Relaxed structures from a DFT study of F on S's site in free-standing monolayer 1T-PtS2

They can include metastable forms and reference structures, such as a clean host or a free molecule. Learned potentials proposed many of the starting structures, and made any amorphous part.

A slab (FPt25S49, charge +2, net moment 1 μB), relaxed in r2SCAN+rVV10:
75
Lattice="17.6178 0 0 -8.8089 15.2574 0 0 0 18" pbc="T T F"
S 1.773 1.012 7.735
S 15.847 1.015 7.722
S -0.001 4.079 7.724
S 5.287 1.017 7.764
S 8.807 1.02 7.778
S 12.335 1.019 7.766
S 3.471 4.033 7.814
S 14.151 4.035 7.828
S 7.043 4.067 7.79
S 10.581 4.065 7.794
S -1.759 7.113 7.772
S 1.754 7.111 7.759
S 5.275 7.108 7.773
S 8.808 7.121 7.791
S 12.342 7.111 7.792
S -3.526 10.17 7.787
S -0.007 10.171 7.773
S 3.524 10.167 7.787
S 7.052 10.188 7.768
S 10.568 10.18 7.784
S -5.284 13.223 7.763
S -1.767 13.226 7.777
S 1.756 13.231 7.783
S 5.287 13.232 7.756
S 8.813 13.288 7.808
Pt 0 0.008 8.964
Pt 3.525 0.001 9.001
Pt 7.044 0.004 9.023
Pt 10.573 0.011 9.017
Pt 14.101 0.007 9.004
Pt -1.75 3.045 8.972
Pt 1.754 3.047 8.966
Pt 8.809 3.048 9.031
Pt 12.346 3.043 9.032
Pt 5.276 3.05 9.021
Pt -3.51 6.093 9.032
Pt 0 6.092 9.007
Pt 3.514 6.089 9.015
Pt 7.037 6.106 9.032
Pt 10.574 6.102 9.048
Pt -1.765 9.146 9.017
Pt 1.756 9.147 9.009
Pt -5.284 9.158 9.029
Pt 5.296 9.151 9.008
Pt 8.801 9.167 9.031
Pt -7.054 12.218 9.015
Pt -3.529 12.209 9.018
Pt -0.005 12.208 9.019
Pt 3.524 12.21 9.004
Pt 7.057 12.221 9.009
F -0.001 2.039 9.979
S 3.527 8.124 10.249
S 1.763 11.186 10.248
S 5.301 11.198 10.246
S -7.064 14.278 10.249
S 7.066 14.277 10.244
S 3.484 2.03 10.251
S 7.035 2.042 10.262
S 10.581 2.043 10.271
S 14.142 2.027 10.261
S -1.731 5.046 10.264
S 1.74 5.05 10.252
S 5.274 5.085 10.271
S 8.801 5.088 10.278
S 12.342 5.08 10.27
S -3.526 8.125 10.269
S 0.003 8.122 10.264
S 7.047 8.14 10.275
S 10.566 8.147 10.266
S -5.301 11.201 10.26
S -1.766 11.187 10.265
S 8.805 11.203 10.274
S -3.529 14.244 10.263
S 0.001 14.246 10.268
S 3.536 14.244 10.26

A slab (FPt25S49, charge +1), relaxed in r2SCAN+rVV10:
75
Lattice="17.6178 0 0 -8.8089 15.2574 0 0 0 18" pbc="T T F"
S 1.77 1.013 7.729
S 15.847 1.015 7.732
S -0.001 4.078 7.732
S 5.283 1.014 7.768
S 8.809 1.014 7.775
S 12.335 1.015 7.77
S 3.465 4.035 7.819
S 14.153 4.035 7.822
S 7.034 4.062 7.777
S 10.583 4.062 7.777
S -1.758 7.12 7.769
S 1.758 7.12 7.769
S 5.274 7.113 7.777
S 8.809 7.12 7.774
S 12.344 7.113 7.777
S -3.521 10.174 7.776
S 0 10.172 7.784
S 3.521 10.174 7.776
S 7.048 10.186 7.777
S 10.57 10.185 7.777
S -5.285 13.227 7.769
S -1.761 13.223 7.783
S 1.762 13.223 7.784
S 5.285 13.228 7.77
S 8.809 13.291 7.819
Pt 0.001 0.012 8.973
Pt 3.52 0.002 9.007
Pt 7.045 0.002 9.021
Pt 10.573 0.002 9.022
Pt 14.098 0.003 9.01
Pt -1.754 3.048 8.977
Pt 1.752 3.047 8.973
Pt 5.27 3.05 9.017
Pt 8.809 3.05 9.017
Pt 12.346 3.051 9.019
Pt -3.516 6.092 9.018
Pt 0 6.101 9.008
Pt 3.517 6.092 9.017
Pt 7.044 6.101 9.018
Pt 10.574 6.101 9.018
Pt -5.285 9.155 9.018
Pt -1.762 9.153 9.022
Pt 1.762 9.153 9.021
Pt 5.285 9.155 9.018
Pt 8.809 9.158 9.019
Pt -7.054 12.219 9.017
Pt -3.526 12.207 9.021
Pt 0 12.206 9.028
Pt 3.526 12.207 9.022
Pt 7.054 12.219 9.018
F 0.002 2.029 9.993
S 3.481 2.031 10.255
S 7.036 2.045 10.253
S 10.581 2.045 10.255
S 14.136 2.031 10.259
S -1.738 5.054 10.258
S 1.739 5.052 10.256
S 5.282 5.084 10.27
S 8.809 5.089 10.26
S 12.335 5.085 10.271
S -3.528 8.123 10.255
S 0 8.128 10.265
S 3.528 8.123 10.254
S 7.049 8.136 10.261
S 10.568 8.136 10.261
S -5.3 11.193 10.255
S -1.767 11.187 10.269
S 1.767 11.186 10.269
S 5.3 11.193 10.255
S 8.809 11.193 10.271
S -3.533 14.246 10.264
S -0.001 14.247 10.268
S 3.533 14.246 10.266
S -7.065 14.278 10.255
S 7.066 14.279 10.256

A slab (FPt25S49, net moment 1 μB), relaxed in r2SCAN+rVV10:
75
Lattice="17.6178 0 0 -8.8089 15.2574 0 0 0 18" pbc="T T F"
S 13.985 4.132 7.687
S 1.808 0.99 7.781
S 5.297 1.012 7.799
S 8.814 1.017 7.788
S 12.349 1.012 7.78
S 15.903 1.026 7.817
S 0.015 4.024 7.816
S 7.028 4.074 7.801
S 10.538 4.079 7.768
S -1.749 7.109 7.779
S 1.767 7.104 7.812
S 5.264 7.114 7.826
S 8.782 7.136 7.799
S 12.307 7.144 7.768
S -3.52 10.168 7.788
S 0.014 10.162 7.799
S 3.529 10.169 7.814
S 7.042 10.193 7.825
S 10.557 10.186 7.799
S -5.274 13.216 7.798
S -1.748 13.216 7.797
S 1.777 13.217 7.799
S 5.302 13.227 7.812
S 3.461 4.037 7.861
S 8.805 13.293 7.86
Pt 0.047 0.003 9.043
Pt 10.584 0.003 9.03
Pt 14.114 0.016 9.039
Pt 1.781 3.009 9.043
Pt 8.803 3.052 9.034
Pt 12.327 3.065 8.996
Pt 15.827 3.068 8.977
Pt -0.004 6.079 9.038
Pt 10.558 6.111 9.021
Pt 14.079 6.102 8.996
Pt -1.757 9.142 9.03
Pt -5.288 9.159 9.033
Pt -3.511 12.197 9.04
Pt 0.012 12.199 9.042
Pt -1.747 15.252 9.041
Pt 5.277 3.043 9.053
Pt 3.51 6.082 9.072
Pt 7.036 6.103 9.057
Pt 1.765 9.144 9.052
Pt 5.283 9.156 9.066
Pt 8.804 9.164 9.056
Pt -7.043 12.217 9.051
Pt 3.534 12.209 9.052
Pt 7.058 12.228 9.071
Pt -5.258 15.242 9.051
F 0.313 1.853 10.151
S 14.102 2.071 10.24
S -1.789 5.061 10.24
S 12.322 5.092 10.245
S 3.534 2.003 10.313
S 7.049 2.031 10.283
S 10.579 2.041 10.266
S 1.732 5.036 10.305
S 5.284 5.071 10.313
S 8.809 5.086 10.28
S -3.525 8.127 10.265
S -0.006 8.121 10.282
S 3.522 8.124 10.303
S 7.048 8.137 10.306
S 10.571 8.138 10.279
S -5.281 11.19 10.282
S -1.752 11.176 10.281
S 1.769 11.185 10.292
S 5.297 11.198 10.302
S 8.821 11.198 10.312
S -7.014 14.246 10.313
S -3.498 14.226 10.296
S 0.016 14.239 10.281
S 3.535 14.254 10.283
S 7.076 14.291 10.306

A slab (FPt25S49, net moment 1 μB), relaxed in r2SCAN+rVV10:
75
Lattice="17.6178 0 0 -8.8089 15.2574 0 0 0 18" pbc="T T F"
S 8.809 13.095 7.687
S 1.733 1.049 7.811
S 5.277 1.025 7.811
S 8.809 1.018 7.815
S 12.342 1.025 7.812
S 15.885 1.049 7.812
S 7.033 4.049 7.827
S 10.586 4.049 7.827
S 0 4.117 7.779
S -1.763 7.127 7.799
S 1.763 7.127 7.799
S 5.281 7.096 7.801
S 8.809 7.085 7.801
S 12.337 7.096 7.801
S 7.039 10.135 7.769
S 10.578 10.134 7.768
S -3.525 10.171 7.789
S 0 10.18 7.798
S 3.526 10.171 7.789
S -5.287 13.234 7.777
S -1.762 13.233 7.799
S 1.763 13.234 7.8
S 5.288 13.234 7.779
S 3.466 4.025 7.86
S 14.152 4.025 7.86
Pt 3.501 0.004 9.035
Pt 14.117 0.004 9.036
Pt -1.735 3.084 9.041
Pt 1.736 3.084 9.04
Pt 5.283 9.145 9.035
Pt 8.809 9.136 9.021
Pt 12.335 9.145 9.034
Pt -1.764 9.164 9.041
Pt 1.764 9.164 9.041
Pt -3.532 12.211 9.03
Pt 0 12.213 9.043
Pt 3.532 12.211 9.031
Pt 7.056 12.191 8.996
Pt 10.562 12.19 8.995
Pt 8.809 15.222 8.972
Pt 7.04 0.002 9.052
Pt 10.579 0.002 9.053
Pt 5.262 3.045 9.071
Pt 8.809 3.044 9.067
Pt 12.356 3.045 9.072
Pt -3.513 6.095 9.053
Pt 0 6.128 9.051
Pt 3.513 6.095 9.052
Pt 7.042 6.089 9.057
Pt 10.576 6.089 9.058
F 0 2.39 10.147
S 8.809 11.174 10.245
S -7.083 14.227 10.236
S 7.084 14.227 10.237
S 3.466 2.028 10.303
S 7.034 2.034 10.303
S 10.583 2.034 10.304
S 14.152 2.029 10.304
S -1.74 5.105 10.312
S 1.74 5.104 10.312
S 5.272 5.087 10.313
S 8.809 5.083 10.307
S 12.346 5.087 10.313
S -3.521 8.135 10.284
S 3.521 8.135 10.284
S 7.047 8.133 10.281
S 10.571 8.133 10.281
S 0 8.16 10.296
S -5.295 11.189 10.265
S -1.769 11.197 10.282
S 1.769 11.197 10.282
S 5.296 11.189 10.266
S -3.541 14.238 10.282
S 0 14.243 10.293
S 3.542 14.238 10.283

A slab (FPt25S49, charge +1), relaxed in HSE06:
75
Lattice="17.6268 0 0 -8.8134 15.2653 0 0 0 18" pbc="T T F"
S 1.774 1.012 7.749
S 5.287 1.014 7.79
S 8.813 1.013 7.796
S 12.34 1.015 7.79
S 15.853 1.013 7.751
S 3.466 4.037 7.835
S 14.16 4.037 7.837
S -0.001 4.082 7.751
S 7.039 4.064 7.794
S 10.588 4.064 7.795
S -1.759 7.125 7.79
S 1.759 7.125 7.79
S 5.277 7.118 7.794
S 8.813 7.124 7.791
S 12.35 7.117 7.795
S -3.522 10.179 7.797
S 0 10.178 7.807
S 3.521 10.18 7.797
S 7.051 10.19 7.794
S 10.576 10.19 7.795
S -5.286 13.233 7.79
S -1.762 13.229 7.807
S 1.762 13.23 7.807
S 5.285 13.233 7.79
S 8.813 13.298 7.835
Pt 0 0.008 8.975
Pt 3.523 0.001 9.007
Pt 7.049 0.001 9.023
Pt 10.577 0.001 9.023
Pt 14.104 0.002 9.008
Pt -1.757 3.05 8.978
Pt 1.756 3.049 8.976
Pt 5.276 3.052 9.016
Pt 8.813 3.052 9.015
Pt 12.35 3.052 9.017
Pt -3.519 6.097 9.017
Pt 0 6.104 9.008
Pt 3.519 6.097 9.016
Pt 7.048 6.105 9.015
Pt 10.578 6.105 9.015
Pt -5.288 9.16 9.016
Pt -1.763 9.158 9.023
Pt 1.763 9.158 9.023
Pt 5.287 9.16 9.015
Pt 8.813 9.162 9.015
Pt -7.056 12.223 9.016
Pt -3.527 12.213 9.023
Pt 0 12.212 9.031
Pt 3.527 12.213 9.023
Pt 7.056 12.223 9.016
F 0.001 2.031 9.977
S 3.487 2.035 10.232
S 7.04 2.048 10.232
S 10.586 2.048 10.233
S 14.139 2.035 10.234
S -1.744 5.057 10.234
S 1.744 5.057 10.233
S 5.286 5.088 10.247
S 8.813 5.092 10.237
S 12.34 5.088 10.248
S -3.531 8.127 10.233
S 0 8.132 10.246
S 3.531 8.126 10.233
S 7.054 8.14 10.237
S 10.573 8.14 10.237
S -5.304 11.197 10.233
S 5.304 11.197 10.233
S 8.813 11.197 10.247
S -7.069 14.281 10.232
S -3.534 14.253 10.246
S 3.534 14.253 10.247
S 7.07 14.281 10.232
S -1.768 11.192 10.25
S 1.768 11.191 10.251
S 0 14.254 10.25

A slab (FPt25S49, net moment 1 μB), relaxed in HSE06:
75
Lattice="17.6268 0 0 -8.8134 15.2653 0 0 0 18" pbc="T T F"
S 8.813 13.082 7.695
S 5.279 1.032 7.844
S 8.813 1.023 7.846
S 12.348 1.032 7.845
S 1.737 1.063 7.848
S 15.89 1.064 7.849
S 0 4.131 7.813
S -1.763 7.137 7.827
S 1.764 7.138 7.827
S 5.283 7.102 7.826
S 8.813 7.088 7.824
S 12.344 7.102 7.826
S 7.042 10.14 7.789
S 10.584 10.14 7.789
S -3.527 10.181 7.813
S 0 10.192 7.825
S 3.527 10.182 7.814
S -5.29 13.247 7.805
S -1.763 13.248 7.828
S 1.763 13.248 7.828
S 5.29 13.247 7.805
S 3.462 4.029 7.894
S 14.164 4.029 7.893
S 7.035 4.053 7.857
S 10.592 4.052 7.857
Pt 3.501 0.009 9.046
Pt 14.125 0.009 9.047
Pt 8.813 9.142 9.021
Pt -5.286 9.154 9.037
Pt -1.765 9.176 9.048
Pt 1.765 9.176 9.048
Pt 5.286 9.154 9.037
Pt -3.534 12.222 9.036
Pt 0 12.226 9.05
Pt 3.534 12.222 9.036
Pt 7.058 12.193 8.995
Pt 10.569 12.193 8.995
Pt 8.814 15.23 8.978
Pt 7.043 0.007 9.063
Pt 10.584 0.007 9.063
Pt 8.813 3.049 9.077
Pt -1.733 3.098 9.067
Pt 1.733 3.098 9.066
Pt 5.264 3.051 9.084
Pt 12.362 3.051 9.084
Pt -3.515 6.106 9.06
Pt 0 6.142 9.062
Pt 3.515 6.106 9.06
Pt 7.046 6.096 9.063
Pt 10.581 6.096 9.063
F 0.002 2.438 10.171
S -5.297 11.196 10.249
S 5.297 11.196 10.249
S 8.813 11.18 10.222
S -7.087 14.227 10.216
S 7.088 14.228 10.216
S 3.469 2.035 10.296
S 7.037 2.041 10.293
S 10.589 2.041 10.293
S 14.158 2.036 10.296
S -1.745 5.124 10.305
S 1.744 5.124 10.304
S 5.275 5.097 10.301
S 8.813 5.091 10.294
S 12.352 5.097 10.302
S -3.524 8.145 10.268
S 3.524 8.145 10.268
S 7.051 8.142 10.263
S 10.576 8.142 10.263
S 0 8.176 10.285
S -1.77 11.209 10.268
S 1.77 11.209 10.268
S -3.544 14.248 10.27
S 3.543 14.248 10.27
S 0 14.254 10.282

A slab (FPt25S49, charge -1), relaxed in r2SCAN+rVV10:
75
Lattice="17.6178 0 0 -8.8089 15.2574 0 0 0 18" pbc="T T F"
S 13.894 4.185 7.628
S 1.808 0.991 7.846
S 5.295 1.014 7.844
S 8.812 1.021 7.819
S 12.355 1.009 7.801
S 7.034 4.081 7.837
S 10.512 4.085 7.788
S -1.743 7.105 7.8
S 1.776 7.101 7.848
S 8.776 7.139 7.841
S 12.289 7.163 7.788
S -3.525 10.167 7.819
S 0.018 10.16 7.822
S 10.553 10.178 7.837
S -5.277 13.216 7.844
S -1.748 13.216 7.823
S 1.782 13.214 7.822
S 5.309 13.22 7.848
S 15.929 1.029 7.873
S 0.026 4 7.873
S 3.48 4.047 7.889
S 5.272 7.12 7.867
S 3.535 10.165 7.851
S 7.041 10.184 7.867
S 8.806 13.273 7.89
Pt 12.33 3.065 9.007
Pt 15.825 3.07 8.989
Pt 10.559 6.11 9.048
Pt 14.081 6.099 9.006
Pt 10.588 0.004 9.052
Pt 14.122 0.02 9.067
Pt 1.798 3.013 9.094
Pt 5.279 3.042 9.098
Pt 8.8 3.052 9.071
Pt -0.003 6.069 9.066
Pt 3.511 6.082 9.114
Pt 7.036 6.102 9.101
Pt -1.756 9.138 9.052
Pt 1.765 9.142 9.084
Pt -5.29 9.162 9.07
Pt 5.283 9.156 9.111
Pt 8.804 9.165 9.101
Pt -7.041 12.216 9.098
Pt -3.508 12.195 9.074
Pt 0.014 12.198 9.066
Pt 3.537 12.21 9.084
Pt 7.059 12.228 9.115
Pt -8.757 15.246 9.095
Pt -5.255 15.24 9.103
Pt -1.745 15.25 9.074
F 0.385 1.811 10.236
S 14.103 2.084 10.243
S -1.8 5.054 10.243
S 12.33 5.087 10.249
S 7.054 2.019 10.329
S 10.582 2.036 10.294
S 1.732 5.04 10.345
S 8.813 5.082 10.317
S -3.519 8.127 10.293
S -0.009 8.121 10.307
S 3.518 8.128 10.346
S 10.576 8.136 10.317
S -5.269 11.19 10.329
S -1.747 11.173 10.307
S 1.767 11.186 10.321
S 5.29 11.198 10.346
S -3.486 14.219 10.335
S 0.022 14.236 10.307
S 3.534 14.257 10.307
S 7.072 14.289 10.345
S 3.549 1.994 10.372
S 5.283 5.068 10.356
S 7.048 8.137 10.353
S 8.823 11.2 10.355
S -6.999 14.238 10.372

A slab (FPt25S49, charge -1), relaxed in r2SCAN+rVV10:
75
Lattice="17.6178 0 0 -8.8089 15.2574 0 0 0 18" pbc="T T F"
S 3.725 4.184 7.629
S 5.267 1.01 7.799
S 8.81 1.022 7.817
S 12.327 1.015 7.842
S 15.814 0.992 7.845
S 7.109 4.086 7.786
S 10.588 4.082 7.835
S -1.772 7.103 7.846
S 1.748 7.106 7.799
S 8.846 7.141 7.838
S 5.332 7.164 7.786
S -3.531 10.167 7.848
S -0.013 10.161 7.82
S 3.529 10.169 7.817
S 7.068 10.179 7.835
S -5.305 13.222 7.846
S -1.777 13.215 7.82
S 1.753 13.217 7.822
S 5.282 13.218 7.843
S 1.693 1.031 7.872
S -0.022 4.001 7.872
S 14.142 4.048 7.887
S 12.35 7.121 7.864
S 10.581 10.185 7.865
S 8.816 13.274 7.888
Pt 1.798 3.072 8.988
Pt 5.292 3.066 9.005
Pt 3.541 6.1 9.005
Pt 7.063 6.111 9.045
Pt 3.5 0.021 9.065
Pt 7.034 0.005 9.05
Pt 12.343 3.043 9.096
Pt 15.824 3.014 9.093
Pt 8.821 3.053 9.068
Pt -3.507 6.083 9.112
Pt 0.008 6.071 9.065
Pt 10.586 6.104 9.098
Pt -1.761 9.143 9.082
Pt 1.76 9.139 9.051
Pt -5.279 9.157 9.108
Pt 5.294 9.163 9.068
Pt 8.818 9.166 9.098
Pt -7.055 12.229 9.113
Pt -3.532 12.211 9.082
Pt -0.01 12.199 9.064
Pt 3.513 12.196 9.073
Pt 7.046 12.218 9.097
Pt 5.259 15.241 9.102
Pt 8.761 15.248 9.094
Pt 1.749 15.251 9.073
F -0.376 1.815 10.231
S 3.52 2.085 10.243
S 1.804 5.055 10.243
S 5.292 5.089 10.248
S 7.04 2.037 10.291
S 10.568 2.021 10.327
S -1.728 5.042 10.343
S 8.809 5.083 10.314
S -3.514 8.13 10.343
S 0.013 8.122 10.305
S 3.523 8.128 10.292
S 7.046 8.137 10.314
S -5.286 11.199 10.344
S -1.763 11.187 10.319
S 1.751 11.174 10.306
S 5.273 11.192 10.328
S -0.017 14.237 10.305
S 3.49 14.22 10.334
S -7.067 14.29 10.344
S -3.529 14.258 10.306
S 14.073 1.996 10.371
S 12.339 5.07 10.353
S 10.574 8.138 10.35
S 8.799 11.201 10.354
S 7.004 14.24 10.371

A slab (FPt25S49, charge -1, net moment 2 μB), relaxed in r2SCAN+rVV10:
75
Lattice="17.6178 0 0 -8.8089 15.2574 0 0 0 18" pbc="T T F"
S 3.644 4.13 7.681
S 13.973 4.13 7.681
S -1.767 7.111 7.748
S 1.766 7.112 7.748
S 1.729 0.999 7.837
S 5.272 1.014 7.776
S 8.808 1.024 7.768
S 12.345 1.014 7.775
S 15.889 0.999 7.836
S 0 4.015 7.801
S 7.063 4.077 7.761
S 10.554 4.078 7.76
S 5.303 7.139 7.759
S 8.809 7.136 7.771
S 12.314 7.139 7.76
S -3.533 10.173 7.767
S 0 10.168 7.752
S 3.532 10.173 7.767
S 7.055 10.185 7.785
S 10.562 10.185 7.786
S -5.294 13.223 7.795
S -1.767 13.221 7.764
S 1.766 13.221 7.764
S 5.293 13.223 7.794
S 8.809 13.277 7.839
Pt 3.521 0.002 9.043
Pt 7.045 0 9.011
Pt 10.572 0 9.01
Pt 14.096 0.002 9.042
Pt 1.773 3.047 8.995
Pt 15.844 3.048 8.995
Pt 5.289 3.058 9
Pt 8.808 3.052 9.019
Pt 12.328 3.058 9
Pt 0 6.085 8.99
Pt 3.53 6.097 8.988
Pt 7.049 6.108 9.011
Pt 10.567 6.108 9.011
Pt 14.086 6.097 8.988
Pt -1.762 9.146 8.997
Pt 1.761 9.146 8.997
Pt -5.287 9.159 9.021
Pt 5.286 9.159 9.021
Pt 8.808 9.161 9.032
Pt -7.047 12.212 9.048
Pt -3.522 12.205 9.02
Pt 0 12.202 9.003
Pt 3.521 12.205 9.02
Pt 7.046 12.212 9.048
Pt 8.809 15.219 9.082
S 3.519 2.058 10.247
S 14.098 2.057 10.246
S -1.769 5.066 10.216
S 1.768 5.067 10.217
S 5.287 5.088 10.244
S 12.33 5.088 10.245
S -3.515 8.131 10.25
S 0 8.132 10.235
S 3.515 8.131 10.249
S 1.754 11.18 10.25
F 0 1.597 10.312
S 7.039 2.027 10.265
S 10.578 2.027 10.264
S 8.808 5.086 10.259
S 7.044 8.138 10.268
S 10.573 8.138 10.268
S -5.275 11.189 10.277
S -1.755 11.18 10.25
S 5.275 11.189 10.277
S 8.808 11.189 10.293
S -7.024 14.233 10.319
S -3.507 14.236 10.271
S 0 14.236 10.25
S 3.507 14.237 10.27
S 7.022 14.233 10.318

A slab (FPt25S49, charge -1, net moment 2 μB), relaxed in HSE06:
75
Lattice="17.6268 0 0 -8.8134 15.2653 0 0 0 18" pbc="T T F"
S 3.653 4.135 7.67
S 13.974 4.135 7.67
S -1.769 7.116 7.74
S 1.769 7.116 7.74
S 5.309 7.143 7.749
S 12.318 7.143 7.749
S 0 10.173 7.742
S 1.725 0.991 7.846
S 5.274 1.013 7.77
S 8.813 1.024 7.758
S 12.352 1.013 7.77
S 15.902 0.991 7.847
S 0 4.018 7.801
S 7.071 4.08 7.751
S 10.556 4.08 7.751
S 8.813 7.14 7.76
S -3.535 10.178 7.757
S 3.535 10.178 7.757
S 7.059 10.189 7.776
S 10.568 10.189 7.776
S -5.297 13.229 7.79
S -1.768 13.227 7.755
S 1.768 13.227 7.755
S 5.297 13.229 7.79
S 8.814 13.284 7.836
Pt 3.524 0 9.022
Pt 7.05 -0.001 8.981
Pt 10.577 -0.001 8.982
Pt 14.103 0 9.023
Pt 1.78 3.05 8.974
Pt 5.298 3.061 8.97
Pt 8.813 3.053 8.99
Pt 12.329 3.061 8.971
Pt 15.847 3.05 8.975
Pt 0 6.089 8.963
Pt 3.538 6.104 8.957
Pt 7.055 6.111 8.98
Pt 10.571 6.111 8.98
Pt 14.089 6.105 8.957
Pt -5.289 9.163 8.99
Pt -1.762 9.151 8.966
Pt 1.762 9.151 8.967
Pt 5.289 9.163 8.99
Pt 8.813 9.165 9.001
Pt -7.049 12.215 9.021
Pt -3.523 12.21 8.992
Pt 0 12.208 8.973
Pt 3.523 12.21 8.992
Pt 7.049 12.215 9.021
Pt 8.814 15.219 9.084
S 7.048 2.026 10.216
S 10.579 2.026 10.216
S 3.533 2.059 10.201
S 14.094 2.059 10.201
S -1.775 5.077 10.167
S 1.775 5.077 10.167
S 5.293 5.092 10.193
S 8.814 5.088 10.21
S 12.334 5.092 10.193
S -3.517 8.138 10.2
S 0 8.14 10.186
S 3.517 8.138 10.2
S 7.048 8.141 10.218
S 10.579 8.141 10.217
S -5.277 11.192 10.227
S -1.755 11.186 10.2
S 1.755 11.186 10.2
S 5.277 11.192 10.227
S 8.814 11.191 10.245
S -3.504 14.241 10.223
S 0 14.242 10.2
S 3.504 14.241 10.224
F 0 1.542 10.33
S -7.019 14.227 10.28
S 7.019 14.227 10.28

A slab (FPt25S49, charge -1), relaxed in HSE06:
75
Lattice="17.6268 0 0 -8.8134 15.2653 0 0 0 18" pbc="T T F"
S 3.642 4.129 7.666
S 7.072 4.076 7.747
S 10.555 4.076 7.747
S 13.984 4.129 7.666
S -1.769 7.117 7.727
S 1.769 7.117 7.727
S 5.309 7.14 7.739
S 12.318 7.14 7.739
S -3.536 10.178 7.745
S 0 10.174 7.73
S 3.536 10.178 7.745
S -1.769 13.229 7.746
S 1.769 13.229 7.746
S 1.72 0.992 7.841
S 5.272 1.013 7.764
S 8.814 1.024 7.752
S 12.355 1.013 7.765
S 15.906 0.992 7.841
S 0 4.021 7.787
S 8.813 7.136 7.752
S 7.059 10.186 7.764
S 10.568 10.186 7.764
S -5.298 13.23 7.78
S 5.298 13.23 7.78
S 8.813 13.28 7.823
Pt 0 6.092 8.95
Pt 3.536 6.104 8.947
Pt 14.091 6.104 8.947
Pt 3.521 -0.001 9.015
Pt 7.049 -0.001 8.974
Pt 10.578 -0.001 8.975
Pt 14.106 -0.001 9.015
Pt 1.776 3.057 8.958
Pt 5.292 3.059 8.966
Pt 8.813 3.051 8.986
Pt 12.334 3.059 8.966
Pt 15.851 3.057 8.959
Pt 7.055 6.109 8.973
Pt 10.572 6.109 8.973
Pt -5.289 9.162 8.979
Pt -1.763 9.152 8.954
Pt 1.763 9.152 8.955
Pt 5.289 9.161 8.979
Pt 8.813 9.162 8.991
Pt -7.049 12.213 9.01
Pt -3.524 12.21 8.981
Pt 0 12.208 8.962
Pt 3.524 12.21 8.981
Pt 7.049 12.213 9.01
Pt 8.813 15.213 9.078
S 7.047 2.025 10.21
S 10.58 2.025 10.21
S 3.526 2.058 10.196
S 14.1 2.058 10.197
S -1.772 5.081 10.158
S 1.772 5.081 10.157
S 5.29 5.092 10.186
S 8.813 5.088 10.205
S 12.337 5.092 10.186
S -3.517 8.139 10.188
S 0 8.141 10.173
S 3.517 8.138 10.188
S 7.047 8.14 10.208
S 10.579 8.141 10.208
S -5.277 11.19 10.215
S -1.755 11.186 10.189
S 1.755 11.186 10.189
S 5.277 11.19 10.216
S 8.813 11.188 10.233
S -3.506 14.24 10.215
S 0 14.241 10.192
S 3.506 14.24 10.215
F 0 1.524 10.334
S -7.02 14.221 10.272
S 7.02 14.221 10.272

A slab (FPt25S49, charge -2, net moment 1 μB), relaxed in r2SCAN+rVV10:
75
Lattice="17.6178 0 0 -8.8089 15.2574 0 0 0 18" pbc="T T F"
S 13.754 4.251 7.502
S 3.647 4.117 7.713
S -1.761 7.11 7.72
S 12.29 7.154 7.731
S 0.014 10.168 7.745
S 5.273 1.01 7.813
S 8.812 1.026 7.785
S 12.368 1.008 7.779
S 0.015 3.994 7.823
S 7.058 4.07 7.789
S 10.526 4.073 7.752
S 1.783 7.108 7.754
S 5.303 7.132 7.783
S 8.789 7.134 7.78
S -3.535 10.174 7.762
S 3.544 10.171 7.782
S 7.053 10.181 7.808
S 10.554 10.178 7.788
S -5.287 13.219 7.823
S -1.757 13.221 7.769
S 1.782 13.218 7.768
S 5.311 13.22 7.825
S 1.735 0.978 7.903
S 15.952 0.997 7.919
S 8.81 13.27 7.871
Pt 14.074 6.1 8.935
Pt 10.587 0.001 9.014
Pt -1.727 3.039 9.017
Pt 1.77 3.039 9.034
Pt 5.288 3.047 9.041
Pt 8.807 3.047 9.042
Pt 12.328 3.067 8.969
Pt -0.004 6.079 8.977
Pt 3.527 6.088 9.013
Pt 7.046 6.101 9.036
Pt 10.564 6.105 8.997
Pt -1.757 9.14 8.979
Pt 1.766 9.142 9.001
Pt -5.288 9.158 9.018
Pt 5.288 9.154 9.044
Pt 8.808 9.155 9.046
Pt -3.51 12.197 9.03
Pt 0.011 12.199 9.004
Pt 3.531 12.205 9.037
Pt -1.753 15.251 9.03
Pt 14.12 0.011 9.067
Pt -7.034 12.196 9.071
Pt 7.052 12.206 9.083
Pt -5.275 15.246 9.091
Pt 8.844 15.184 9.165
S 14.116 2.1 10.21
S -1.796 5.062 10.158
S 1.752 5.069 10.231
S 12.336 5.092 10.201
S -3.504 8.124 10.236
S -0.005 8.13 10.224
S -1.741 11.169 10.247
S 3.521 2.044 10.298
S 7.038 2.005 10.307
S 10.594 2.019 10.277
S 5.284 5.082 10.277
S 8.817 5.082 10.271
S 3.51 8.127 10.267
S 7.046 8.133 10.291
S 10.582 8.13 10.264
S -5.254 11.186 10.3
S 1.757 11.177 10.257
S 5.273 11.183 10.305
S 8.821 11.176 10.317
S -3.482 14.218 10.298
S 0.016 14.229 10.257
S 3.513 14.241 10.28
S -6.98 14.186 10.379
S 7.025 14.219 10.367
F 0.169 1.441 10.498
